Relaxed structures: Li2CuS2

One point defect at a time was put into strained Li2CuS2: Li vacancy (site 1 of 2); Cu-on-Li antisite (site 1 of 2); S vacancy. The perfect cell has 30 atoms. Its lattice was held, and the atoms relaxed.

Li2CuS2 (P-4m2), under -1.5% of biaxial strain in the (001) plane (on the ordered crystal's own axes), relaxed in PBE (VASP):
{"group": "P-4m2", "cell": {"a": 3.753, "c": 5.981}, "sites": [["Cu", "1b", 0.5, 0.5, 0], ["Li", "1a", 0, 0, 0], ["Li", "1d", 0, 0, 0.5], ["S", "2g", 0, 0.5, 0.2328]]}

A neutral Li vacancy (site 1 of 2) in Li2CuS2 (P-4m2), under -1.5% of biaxial strain in the (001) plane (on the ordered crystal's own axes), 30-atom cell, relaxed in PBE (VASP):
29
Lattice="3.7534 3.7534 -5.9813 -3.7534 -3.7534 -5.9813 -7.5067 3.7534 0" pbc="T T T"
S -3.753 1.877 -10.346
Li 0 0 -9.055
Li -3.739 -0.017 -8.972
Cu -5.644 1.86 -8.972
Cu -1.863 1.893 -8.972
Li -3.768 3.77 -8.972
S -5.623 -0.021 -7.579
S -1.858 -0.009 -7.6
S -5.649 3.763 -7.6
S -1.884 3.775 -7.579
Li -7.534 0.009 -5.968
Li -3.731 -0.04 -5.995
Li 0 0 -5.983
Li 0.027 3.745 -5.968
Li -3.776 3.793 -5.995
S -3.768 -1.844 -4.366
S -7.523 1.895 -4.366
S -3.753 1.877 -4.401
S 0.016 1.859 -4.366
S -3.738 5.597 -4.366
Cu -1.921 -1.834 -2.991
Li -3.784 0.032 -2.991
Cu -1.88 1.848 -2.99
Cu -5.626 1.905 -2.99
Li -3.723 3.721 -2.991
Cu -5.586 5.587 -2.991
Li 0 0 -2.909
S -1.909 0.007 -1.611
S -5.598 3.746 -1.611

A neutral Cu-on-Li antisite (site 1 of 2) in Li2CuS2 (P-4m2), under -1.5% of biaxial strain in the (001) plane (on the ordered crystal's own axes), 30-atom cell, relaxed in PBE (VASP):
30
Lattice="3.7534 3.7534 -5.9813 -3.7534 -3.7534 -5.9813 -7.5067 3.7534 0" pbc="T T T"
Cu 0 0 -11.961
S -3.753 1.877 -10.397
Cu -1.894 -1.868 -8.971
Li -3.769 0.017 -8.975
Li 0 0 -8.972
Cu -5.644 1.889 -9.026
Cu -1.863 1.864 -9.026
Li -3.737 3.736 -8.975
Cu -5.612 5.621 -8.971
S -5.662 0.047 -7.59
S -1.874 0.016 -7.597
S -5.633 3.738 -7.597
S -1.844 3.706 -7.59
Li -7.5 0.026 -5.958
Li -3.761 0.037 -6.005
Li 0 0 -5.983
Li -3.746 3.717 -6.005
Li -0.007 3.727 -5.958
S -3.713 -1.931 -4.465
S -3.794 5.685 -4.465
S -7.477 1.887 -4.36
S -0.03 1.866 -4.36
S -3.753 1.877 -4.331
Li -3.728 -0.026 -2.99
Li 0 0 -2.989
Li -3.779 3.78 -2.99
Cu -5.629 1.878 -2.937
Cu -1.878 1.875 -2.937
S -1.816 -0.025 -1.519
S -5.691 3.778 -1.519

A neutral S vacancy in Li2CuS2 (P-4m2), under -1.5% of biaxial strain in the (001) plane (on the ordered crystal's own axes), 30-atom cell, relaxed in PBE (VASP):
{"group": "C2", "cell": {"a": 10.616, "b": 11.963, "c": 8.393, "beta": 108.43}, "sites": [["Cu", "2a", 0, 0.3305, 0], ["Cu", "2a", 0, 0.8323, 0], ["Cu", "4c", 0.1648, 0.3274, 0.6639], ["Cu", "4c", 0.1991, 0.8679, 0.7004], ["Li", "4c", 0.0788, 0.3278, 0.3356], ["Li", "4c", 0.0802, 0.8376, 0.3354], ["Li", "4c", 0.0869, 0.0853, 0.3283], ["Li", "4c", 0.1, 0.5572, 0.2899], ["Li", "4c", 0.2471, 0.8301, 0.0081], ["Li", "4c", 0.2474, 0.5847, 0.9941], ["S", "2b", 0, 0.2101, 0.5], ["S", "4c", 0.0804, 0.9548, 0.8385], ["S", "4c", 0.0862, 0.446, 0.833], ["S", "4c", 0.1613, 0.7154, 0.1729], ["S", "4c", 0.1751, 0.2197, 0.1721], ["S", "4c", 0.2485, 0.451, 0.5071]]}
